Relaxed structures from a DFT study of these cases:
- WCl5 adsorbed on a full inhibitor layer of acetylacetone (enol) (bound by Hacac → C5H7O2* + ½ H2; 3.4 per nm²) on bare TiN(100)
- the reaction WCl5 → WCl4* + Cl* at a full inhibitor layer of acetylacetone (enol) (bound by Hacac → C5H7O2* + ½ H2; 3.4 per nm²) on bare TiN(100)
- the reaction [C5H7O2]* + WCl5 → Cl* + [C5H7O2]WCl4* at a full inhibitor layer of acetylacetone (enol) (bound by Hacac → C5H7O2* + ½ H2; 3.4 per nm²) on bare TiN(100)
- WCl5 adsorbed on a full inhibitor layer of acetylacetone (enol) (bound by Hacac → C5H7O2* + ½ H2; 3.4 per nm²), less one molecule per cell, on bare TiN(100)
- the reaction WCl5 → WCl4* + Cl* at a full inhibitor layer of acetylacetone (enol) (bound by Hacac → C5H7O2* + ½ H2; 3.4 per nm²), less one molecule per cell, on bare TiN(100)

They can include metastable forms and reference structures, such as a clean host or a free molecule. Learned potentials proposed many of the starting structures, and made any amorphous part.

A slab (C30Cl5H42N80O12Ti80W, net moment 1.9 μB), relaxed in r2SCAN+rVV10 with the first 80 atoms held:
250
Lattice="13.3585 0 0 0 13.3585 0 0 0 30" pbc="T T F"
N 0 0 6
N 6.679 0 6
Ti 4.676 0.668 6
Ti 11.355 0.668 6
N 2.672 1.336 6
N 9.351 1.336 6
Ti 0.668 2.004 6
Ti 7.347 2.004 6
N 5.343 2.672 6
N 12.023 2.672 6
Ti 3.34 3.34 6
Ti 10.019 3.34 6
N 1.336 4.008 6
N 8.015 4.008 6
Ti 6.011 4.676 6
Ti 12.691 4.676 6
N 4.008 5.343 6
N 10.687 5.343 6
Ti 2.004 6.011 6
Ti 8.683 6.011 6
N 0 6.679 6
N 6.679 6.679 6
Ti 4.676 7.347 6
Ti 11.355 7.347 6
N 2.672 8.015 6
N 9.351 8.015 6
Ti 0.668 8.683 6
Ti 7.347 8.683 6
N 5.343 9.351 6
N 12.023 9.351 6
Ti 3.34 10.019 6
Ti 10.019 10.019 6
N 1.336 10.687 6
N 8.015 10.687 6
Ti 6.011 11.355 6
Ti 12.691 11.355 6
N 4.008 12.023 6
N 10.687 12.023 6
Ti 2.004 12.691 6
Ti 8.683 12.691 6
Ti 0 0 8.112
Ti 6.679 0 8.112
N 4.676 0.668 8.112
N 11.355 0.668 8.112
Ti 2.672 1.336 8.112
Ti 9.351 1.336 8.112
N 0.668 2.004 8.112
N 7.347 2.004 8.112
Ti 5.343 2.672 8.112
Ti 12.023 2.672 8.112
N 3.34 3.34 8.112
N 10.019 3.34 8.112
Ti 1.336 4.008 8.112
Ti 8.015 4.008 8.112
N 6.011 4.676 8.112
N 12.691 4.676 8.112
Ti 4.008 5.343 8.112
Ti 10.687 5.343 8.112
N 2.004 6.011 8.112
N 8.683 6.011 8.112
Ti 0 6.679 8.112
Ti 6.679 6.679 8.112
N 4.676 7.347 8.112
N 11.355 7.347 8.112
Ti 2.672 8.015 8.112
Ti 9.351 8.015 8.112
N 0.668 8.683 8.112
N 7.347 8.683 8.112
Ti 5.343 9.351 8.112
Ti 12.023 9.351 8.112
N 3.34 10.019 8.112
N 10.019 10.019 8.112
Ti 1.336 10.687 8.112
Ti 8.015 10.687 8.112
N 6.011 11.355 8.112
N 12.691 11.355 8.112
Ti 4.008 12.023 8.112
Ti 10.687 12.023 8.112
N 2.004 12.691 8.112
N 8.683 12.691 8.112
N 6.678 0.002 10.242
N 13.357 0.002 10.242
Ti 4.639 0.657 10.219
Ti 11.319 0.658 10.221
Ti 0.7 2.004 10.227
Ti 7.381 2.004 10.227
N 5.343 2.671 10.238
N 12.022 2.672 10.239
Ti 3.308 3.336 10.228
Ti 9.987 3.335 10.232
Ti 6.047 4.686 10.215
Ti 12.725 4.687 10.216
N 4.009 5.341 10.24
N 10.688 5.34 10.242
Ti 1.98 6.021 10.22
Ti 8.66 6.022 10.224
Ti 4.673 7.352 10.228
Ti 11.351 7.352 10.23
Ti 0.694 8.668 10.221
Ti 7.375 8.668 10.223
N 5.344 9.351 10.24
N 12.023 9.351 10.241
Ti 3.314 10.038 10.223
Ti 9.993 10.037 10.225
Ti 6.018 11.35 10.232
Ti 12.696 11.35 10.232
Ti 2.026 12.682 10.227
Ti 8.706 12.683 10.229
N 2.672 1.333 10.269
N 9.352 1.333 10.271
N 1.335 4.01 10.259
N 8.015 4.01 10.261
N 6.672 6.685 10.26
N 13.35 6.685 10.26
N 2.679 8.016 10.259
N 9.358 8.016 10.263
N 1.33 10.687 10.264
N 8.01 10.687 10.265
N 4.016 12.018 10.263
N 10.695 12.018 10.264
Ti 5.338 2.673 12.207
Ti 12.02 2.672 12.212
Ti 4.006 5.351 12.218
Ti 10.684 5.351 12.221
Ti 5.345 9.351 12.22
Ti 12.023 9.351 12.221
Ti 0.001 13.349 12.219
Ti 6.68 13.351 12.218
N 4.702 0.676 12.32
N 11.381 0.676 12.323
N 0.655 1.997 12.334
N 7.332 1.996 12.339
N 5.983 4.671 12.305
N 12.663 4.673 12.303
N 2.018 6.009 12.294
N 8.697 6.008 12.301
N 4.674 7.346 12.321
N 11.352 7.346 12.324
N 0.656 8.684 12.285
N 7.335 8.685 12.292
N 3.356 10.014 12.293
N 10.033 10.014 12.297
N 6.015 11.354 12.327
N 12.695 11.353 12.329
N 1.989 12.69 12.303
N 8.669 12.693 12.306
Ti 2.672 1.335 12.436
Ti 9.354 1.335 12.441
N 3.355 3.352 12.356
N 10.035 3.352 12.36
Ti 1.342 4.005 12.4
Ti 8.018 4.003 12.401
Ti 0.003 6.679 12.418
Ti 6.683 6.676 12.41
Ti 2.68 8.014 12.418
Ti 9.356 8.017 12.429
Ti 1.338 10.679 12.436
Ti 8.016 10.682 12.436
Ti 4.006 12.025 12.424
Ti 10.684 12.025 12.424
O 2.646 8.025 14.345
O 2.801 1.231 14.39
O 9.48 1.248 14.409
O 1.081 4.181 14.352
O 7.75 4.162 14.363
O 6.599 6.757 14.389
O 13.28 6.78 14.387
O 9.308 8.04 14.365
O 1.362 10.603 14.37
O 8.031 10.633 14.378
O 4.042 12.012 14.375
O 10.716 12.014 14.376
H 12.274 2.248 14.843
H 5.674 2.176 14.916
H 0.597 1.862 15.214
C 6.829 3.943 15.216
C 0.136 3.958 15.179
H 7.36 1.869 15.306
C 3.365 1.296 15.535
C 10.057 1.304 15.548
C 6.514 2.513 15.54
C 13.137 2.535 15.464
C 6.138 6.321 15.492
C 12.823 6.331 15.492
H 3.54 3.412 15.604
H 9.943 3.428 15.65
C 2.351 8.068 15.581
C 9.018 8.1 15.601
C 1.488 10.427 15.624
C 8.158 10.466 15.632
C 4.273 12.321 15.587
C 10.978 12.332 15.579
C 12.787 4.975 15.833
C 6.112 4.965 15.852
H 3.306 6.183 15.911
H 4.938 8.024 15.949
H 5.511 10.62 15.95
H 12.183 10.605 15.933
H 9.992 6.23 15.956
H 11.621 8.025 15.987
H 0.517 12.293 16.019
H 7.155 12.316 16.024
C 4.049 0.232 16.136
C 10.774 0.248 16.125
C 1.879 9.221 16.221
C 8.549 9.26 16.234
C 3.238 2.594 16.265
C 9.894 2.574 16.328
H 1.619 6.226 16.367
H 8.297 6.251 16.385
C 2.542 6.811 16.369
C 9.213 6.846 16.403
C 5.647 7.362 16.449
H 12.816 2.399 16.497
H 2.19 2.775 16.506
C 12.344 7.36 16.466
C 4.746 11.204 16.466
C 11.452 11.219 16.462
C 1.211 11.605 16.501
C 7.883 11.66 16.5
H 6.186 2.384 16.571
H 3.906 10.526 16.641
H 8.801 12.24 16.623
H 5.535 4.696 16.729
H 12.24 4.692 16.726
H 6.501 7.983 16.731
H 13.199 7.982 16.74
H 10.599 10.57 16.679
H 2.132 12.164 16.676
H 8.903 2.594 16.79
H 11.141 0.412 17.131
H 10.629 2.666 17.126
H 4.354 0.384 17.164
H 3.802 2.612 17.195
H 5.202 6.935 17.344
H 1.818 9.181 17.302
H 8.492 9.227 17.316
H 11.922 6.917 17.364
H 2.79 7.013 17.409
H 9.452 7.057 17.445
H 5.116 11.556 17.426
H 11.865 11.583 17.4
H 0.831 11.31 17.477
H 7.54 11.374 17.493
Cl 0.73 0.772 18.422
Cl 1.762 4.636 18.788
Cl 12.174 3.294 19.187
W 1.084 2.65 19.67
Cl 3.346 1.997 19.94
Cl 0.656 2.563 21.866

A slab (C30Cl5H42N80O12Ti80W, net moment 1.5 μB), relaxed in r2SCAN+rVV10 with the first 80 atoms held:
250
Lattice="13.3585 0 0 0 13.3585 0 0 0 30" pbc="T T F"
N 0 0 6
N 6.679 0 6
Ti 4.676 0.668 6
Ti 11.355 0.668 6
N 2.672 1.336 6
N 9.351 1.336 6
Ti 0.668 2.004 6
Ti 7.347 2.004 6
N 5.343 2.672 6
N 12.023 2.672 6
Ti 3.34 3.34 6
Ti 10.019 3.34 6
N 1.336 4.008 6
N 8.015 4.008 6
Ti 6.011 4.676 6
Ti 12.691 4.676 6
N 4.008 5.343 6
N 10.687 5.343 6
Ti 2.004 6.011 6
Ti 8.683 6.011 6
N 0 6.679 6
N 6.679 6.679 6
Ti 4.676 7.347 6
Ti 11.355 7.347 6
N 2.672 8.015 6
N 9.351 8.015 6
Ti 0.668 8.683 6
Ti 7.347 8.683 6
N 5.343 9.351 6
N 12.023 9.351 6
Ti 3.34 10.019 6
Ti 10.019 10.019 6
N 1.336 10.687 6
N 8.015 10.687 6
Ti 6.011 11.355 6
Ti 12.691 11.355 6
N 4.008 12.023 6
N 10.687 12.023 6
Ti 2.004 12.691 6
Ti 8.683 12.691 6
Ti 0 0 8.112
Ti 6.679 0 8.112
N 4.676 0.668 8.112
N 11.355 0.668 8.112
Ti 2.672 1.336 8.112
Ti 9.351 1.336 8.112
N 0.668 2.004 8.112
N 7.347 2.004 8.112
Ti 5.343 2.672 8.112
Ti 12.023 2.672 8.112
N 3.34 3.34 8.112
N 10.019 3.34 8.112
Ti 1.336 4.008 8.112
Ti 8.015 4.008 8.112
N 6.011 4.676 8.112
N 12.691 4.676 8.112
Ti 4.008 5.343 8.112
Ti 10.687 5.343 8.112
N 2.004 6.011 8.112
N 8.683 6.011 8.112
Ti 0 6.679 8.112
Ti 6.679 6.679 8.112
N 4.676 7.347 8.112
N 11.355 7.347 8.112
Ti 2.672 8.015 8.112
Ti 9.351 8.015 8.112
N 0.668 8.683 8.112
N 7.347 8.683 8.112
Ti 5.343 9.351 8.112
Ti 12.023 9.351 8.112
N 3.34 10.019 8.112
N 10.019 10.019 8.112
Ti 1.336 10.687 8.112
Ti 8.015 10.687 8.112
N 6.011 11.355 8.112
N 12.691 11.355 8.112
Ti 4.008 12.023 8.112
Ti 10.687 12.023 8.112
N 2.004 12.691 8.112
N 8.683 12.691 8.112
N 6.672 0.006 10.246
Ti 11.348 0.649 10.237
Ti 4.625 0.672 10.219
Ti 0.714 1.983 10.243
Ti 7.365 2.012 10.244
N 5.341 2.671 10.237
N 12.027 2.668 10.247
Ti 3.306 3.312 10.239
Ti 9.981 3.335 10.222
Ti 6.043 4.674 10.221
Ti 12.725 4.679 10.214
N 4.007 5.329 10.242
N 10.686 5.34 10.236
Ti 1.982 6.012 10.21
Ti 8.658 6.017 10.224
N 13.348 6.683 10.247
Ti 4.676 7.348 10.212
Ti 11.343 7.353 10.221
N 2.677 8.011 10.245
Ti 0.69 8.672 10.21
Ti 7.378 8.671 10.219
N 5.342 9.352 10.234
N 12.021 9.36 10.242
Ti 3.302 10.033 10.212
Ti 9.991 10.043 10.229
Ti 6.024 11.352 10.231
Ti 12.712 11.372 10.246
Ti 2.008 12.705 10.243
Ti 8.706 12.686 10.225
N 0.003 0.004 10.263
N 2.672 1.332 10.263
N 9.354 1.333 10.257
N 1.335 4.002 10.269
N 8.013 4.01 10.273
N 6.673 6.683 10.253
N 9.356 8.018 10.262
N 1.329 10.691 10.278
N 8.01 10.69 10.264
N 4.009 12.018 10.254
N 10.699 12.021 10.275
Ti 5.35 2.678 12.243
Ti 12.01 2.674 12.216
Ti 4.009 5.349 12.212
Ti 10.69 5.356 12.209
Ti 5.341 9.351 12.208
Ti 12.013 9.351 12.216
Ti 6.68 13.343 12.226
N 4.682 0.669 12.312
N 11.375 0.682 12.301
N 0.683 2.025 12.318
N 10.031 3.352 12.327
N 5.988 4.675 12.323
N 12.656 4.675 12.309
N 2.011 5.993 12.258
N 8.693 6.016 12.299
N 4.676 7.34 12.284
N 11.344 7.349 12.31
N 0.66 8.682 12.264
N 7.333 8.695 12.288
N 3.348 9.992 12.281
N 10.033 10.016 12.303
N 12.701 11.339 12.34
N 6.002 11.356 12.34
N 2.021 12.694 12.292
N 8.662 12.696 12.296
Ti 9.326 1.355 12.398
N 7.334 1.996 12.36
N 3.343 3.333 12.364
Ti 0.001 6.692 12.382
Ti 6.672 6.684 12.403
Ti 2.683 7.991 12.386
Ti 9.346 8.014 12.438
Ti 8.013 10.68 12.437
Ti 3.977 12.014 12.367
Ti 10.68 12.037 12.45
Ti 0.034 13.357 12.413
Ti 1.324 4.017 12.45
Ti 8.012 4.03 12.452
Ti 1.333 10.623 12.499
Ti 2.751 1.341 12.785
H 5.777 2.379 14.324
O 6.592 6.769 14.328
O 13.307 6.856 14.305
O 2.74 7.775 14.287
O 3.865 11.953 14.323
O 9.505 1.217 14.351
O 7.957 4.177 14.438
O 1.105 4.255 14.384
O 9.331 8.022 14.385
O 1.457 10.353 14.422
O 8.076 10.652 14.376
O 10.645 12.015 14.406
O 3.169 1.292 14.565
Cl 0.238 0.115 14.693
H 11.951 2.742 14.795
H 10.357 3.535 14.985
H 4.497 3.438 15.064
C 10.402 1.396 15.244
C 5.104 2.542 15.194
H 5.87 10.443 15.195
C 4.645 12.147 15.302
C 11.01 2.756 15.372
C 4.246 1.334 15.451
C 0.545 4.263 15.534
C 12.997 6.592 15.509
C 6.39 6.507 15.556
C 2.649 7.832 15.553
C 9.238 8.218 15.64
C 1.836 10.206 15.637
C 8.413 10.598 15.603
C 11.021 12.404 15.562
C 7.591 4.31 15.651
C 4.971 0.089 15.752
H 0.749 2.171 15.842
H 11.747 8.293 15.805
H 12.439 10.869 15.827
H 8.209 12.717 15.779
H 3.799 6.048 15.855
H 5.063 8.142 15.878
C 5.19 10.909 15.914
C 10.904 0.361 16.022
H 5.792 2.717 16.017
H 10.217 6.355 16.048
H 2.129 12.262 16.019
H 6.007 0.182 16.073
C 13.155 5.327 16.069
H 4.352 10.227 16.061
C 6.741 5.305 16.161
C 2.296 9.007 16.209
C 8.876 9.434 16.23
H 8.331 2.39 16.262
H 2.105 5.919 16.281
C 2.967 6.584 16.315
C 12.537 7.753 16.331
H 11.32 2.97 16.393
C 0.828 3.102 16.4
C 5.875 7.632 16.394
H 0.019 8.443 16.433
C 11.665 11.364 16.415
C 8.256 11.842 16.427
C 9.539 7.055 16.539
H 6.679 8.364 16.515
C 1.764 11.38 16.538
H 1.871 3.173 16.721
C 8.19 3.391 16.667
H 10.923 10.603 16.668
H 8.612 6.52 16.752
H 0.736 11.619 16.795
H 11.491 0.619 16.895
H 5.677 11.065 16.867
H 9.169 3.787 16.954
H 7.355 11.81 17.038
H 12.831 5.201 17.094
H 9.079 11.961 17.129
H 6.499 5.212 17.212
H 0.211 3.073 17.296
H 12.202 7.46 17.322
H 2.418 9.023 17.285
H 8.969 9.486 17.309
H 12.084 11.78 17.329
H 3.19 6.783 17.362
H 5.548 7.306 17.379
H 9.956 7.38 17.49
H 2.323 11.222 17.455
W 4.091 0.914 17.635
H 7.579 3.333 17.563
Cl 1.815 0.734 18.054
Cl 3.908 3.211 18.086
Cl 6.386 1.17 18.278
Cl 4.289 12.203 18.764

A slab (C30Cl5H42N80O12Ti80W, net moment 1.5 μB), relaxed in r2SCAN+rVV10 with the first 80 atoms held:
250
Lattice="13.3585 0 0 0 13.3585 0 0 0 30" pbc="T T F"
N 0 0 6
N 6.679 0 6
Ti 4.676 0.668 6
Ti 11.355 0.668 6
N 2.672 1.336 6
N 9.351 1.336 6
Ti 0.668 2.004 6
Ti 7.347 2.004 6
N 5.343 2.672 6
N 12.023 2.672 6
Ti 3.34 3.34 6
Ti 10.019 3.34 6
N 1.336 4.008 6
N 8.015 4.008 6
Ti 6.011 4.676 6
Ti 12.691 4.676 6
N 4.008 5.343 6
N 10.687 5.343 6
Ti 2.004 6.011 6
Ti 8.683 6.011 6
N 0 6.679 6
N 6.679 6.679 6
Ti 4.676 7.347 6
Ti 11.355 7.347 6
N 2.672 8.015 6
N 9.351 8.015 6
Ti 0.668 8.683 6
Ti 7.347 8.683 6
N 5.343 9.351 6
N 12.023 9.351 6
Ti 3.34 10.019 6
Ti 10.019 10.019 6
N 1.336 10.687 6
N 8.015 10.687 6
Ti 6.011 11.355 6
Ti 12.691 11.355 6
N 4.008 12.023 6
N 10.687 12.023 6
Ti 2.004 12.691 6
Ti 8.683 12.691 6
Ti 0 0 8.112
Ti 6.679 0 8.112
N 4.676 0.668 8.112
N 11.355 0.668 8.112
Ti 2.672 1.336 8.112
Ti 9.351 1.336 8.112
N 0.668 2.004 8.112
N 7.347 2.004 8.112
Ti 5.343 2.672 8.112
Ti 12.023 2.672 8.112
N 3.34 3.34 8.112
N 10.019 3.34 8.112
Ti 1.336 4.008 8.112
Ti 8.015 4.008 8.112
N 6.011 4.676 8.112
N 12.691 4.676 8.112
Ti 4.008 5.343 8.112
Ti 10.687 5.343 8.112
N 2.004 6.011 8.112
N 8.683 6.011 8.112
Ti 0 6.679 8.112
Ti 6.679 6.679 8.112
N 4.676 7.347 8.112
N 11.355 7.347 8.112
Ti 2.672 8.015 8.112
Ti 9.351 8.015 8.112
N 0.668 8.683 8.112
N 7.347 8.683 8.112
Ti 5.343 9.351 8.112
Ti 12.023 9.351 8.112
N 3.34 10.019 8.112
N 10.019 10.019 8.112
Ti 1.336 10.687 8.112
Ti 8.015 10.687 8.112
N 6.011 11.355 8.112
N 12.691 11.355 8.112
Ti 4.008 12.023 8.112
Ti 10.687 12.023 8.112
N 2.004 12.691 8.112
N 8.683 12.691 8.112
N 6.671 0.005 10.247
Ti 11.347 0.648 10.236
Ti 4.624 0.671 10.221
Ti 0.715 1.985 10.242
Ti 7.364 2.011 10.244
N 5.341 2.671 10.238
N 12.027 2.668 10.246
Ti 3.306 3.312 10.238
Ti 9.981 3.336 10.222
Ti 6.044 4.673 10.221
Ti 12.724 4.679 10.214
N 4.008 5.329 10.242
N 10.686 5.34 10.236
Ti 1.981 6.011 10.208
Ti 8.658 6.017 10.224
N 13.348 6.684 10.246
Ti 4.678 7.348 10.21
Ti 11.343 7.354 10.221
N 2.678 8.011 10.243
Ti 0.689 8.674 10.21
Ti 7.378 8.672 10.22
N 5.342 9.353 10.234
N 12.021 9.36 10.242
Ti 3.302 10.034 10.213
Ti 9.992 10.045 10.23
Ti 6.022 11.353 10.235
Ti 12.712 11.37 10.247
Ti 2.008 12.703 10.243
Ti 8.705 12.686 10.226
N 0.002 0.003 10.261
N 2.672 1.332 10.261
N 9.354 1.333 10.257
N 1.334 4.002 10.268
N 8.012 4.01 10.273
N 6.674 6.682 10.253
N 9.356 8.019 10.262
N 1.329 10.69 10.28
N 8.009 10.69 10.265
N 4.008 12.018 10.257
N 10.699 12.02 10.277
Ti 5.35 2.678 12.244
Ti 12.011 2.674 12.214
Ti 4.009 5.347 12.211
Ti 10.69 5.356 12.209
Ti 5.342 9.352 12.209
Ti 12.012 9.353 12.218
Ti 6.679 13.342 12.227
N 4.679 0.669 12.315
N 11.374 0.682 12.299
N 0.683 2.029 12.308
N 10.031 3.352 12.326
N 5.988 4.675 12.324
N 12.656 4.675 12.308
N 2.009 5.991 12.253
N 8.694 6.016 12.298
N 4.681 7.339 12.276
N 11.345 7.349 12.31
N 0.663 8.681 12.265
N 7.333 8.695 12.288
N 3.348 9.991 12.285
N 10.034 10.017 12.306
N 12.704 11.339 12.345
N 5.997 11.357 12.348
N 2.017 12.693 12.29
N 8.662 12.696 12.298
Ti 9.326 1.355 12.397
N 7.334 1.996 12.359
N 3.342 3.335 12.364
Ti 0.002 6.694 12.381
Ti 6.672 6.683 12.403
Ti 2.686 7.987 12.38
Ti 9.346 8.014 12.437
Ti 8.016 10.68 12.438
Ti 3.97 12.016 12.373
Ti 0.036 13.353 12.4
Ti 1.321 4.019 12.452
Ti 8.011 4.029 12.451
Ti 1.336 10.613 12.508
Ti 10.68 12.039 12.454
Ti 2.748 1.348 12.787
H 5.79 2.373 14.33
O 6.594 6.769 14.329
O 13.313 6.868 14.303
O 2.776 7.733 14.268
O 3.792 11.975 14.336
O 9.503 1.225 14.351
O 7.957 4.172 14.437
O 1.095 4.255 14.387
O 9.336 8.018 14.385
O 1.469 10.305 14.445
O 8.085 10.646 14.377
O 10.657 12.029 14.412
O 3.167 1.314 14.564
Cl 0.245 0.173 14.678
H 11.936 2.775 14.792
H 10.336 3.552 14.983
H 4.51 3.441 15.059
C 10.398 1.414 15.243
C 5.113 2.543 15.196
H 5.912 10.516 15.161
C 4.601 12.151 15.294
C 4.244 1.341 15.449
C 10.996 2.779 15.369
C 0.544 4.277 15.542
C 13.012 6.614 15.511
C 2.695 7.762 15.537
C 6.415 6.516 15.562
C 9.27 8.226 15.639
C 8.444 10.604 15.6
C 11.053 12.43 15.557
C 4.955 0.085 15.745
C 7.596 4.307 15.652
C 1.805 10.107 15.663
H 3.908 6.016 15.811
H 11.759 8.316 15.793
H 12.506 10.919 15.782
H 8.254 12.723 15.769
H 0.723 2.185 15.856
H 5.095 8.153 15.899
H 4.363 10.174 15.929
C 5.171 10.904 15.867
C 10.915 0.384 16.02
H 5.795 2.719 16.023
H 5.996 0.161 16.057
C 13.174 5.353 16.08
H 10.255 6.367 16.057
H 8.308 2.372 16.249
C 6.767 5.315 16.168
H 2.21 5.808 16.187
C 2.31 8.911 16.21
C 8.933 9.451 16.225
H 1.247 12.102 16.177
C 3.044 6.504 16.267
C 12.547 7.778 16.325
H 11.305 2.995 16.391
C 0.815 3.117 16.412
C 5.915 7.646 16.404
H 0.028 8.467 16.43
C 11.755 11.417 16.398
C 8.266 11.847 16.418
C 9.568 7.063 16.54
H 6.72 8.379 16.51
C 1.648 11.213 16.639
H 1.86 3.175 16.729
C 8.175 3.369 16.663
H 8.641 6.523 16.738
H 11.037 10.657 16.715
H 5.609 11.03 16.85
H 11.509 0.652 16.884
H 9.155 3.749 16.968
H 7.332 11.819 16.981
H 12.858 5.235 17.108
H 2.618 11.439 17.088
H 6.536 5.228 17.222
H 9.056 11.958 17.159
H 0.201 3.098 17.309
H 3.236 6.675 17.325
H 12.206 7.489 17.315
H 2.407 8.907 17.289
H 9.046 9.512 17.302
H 12.227 11.865 17.269
H 5.602 7.324 17.395
H 9.969 7.388 17.498
H 1.021 10.904 17.479
W 4.079 0.911 17.622
H 7.553 3.308 17.552
Cl 1.8 0.698 18
Cl 3.881 3.202 18.086
Cl 6.36 1.162 18.292
Cl 4.275 12.186 18.742
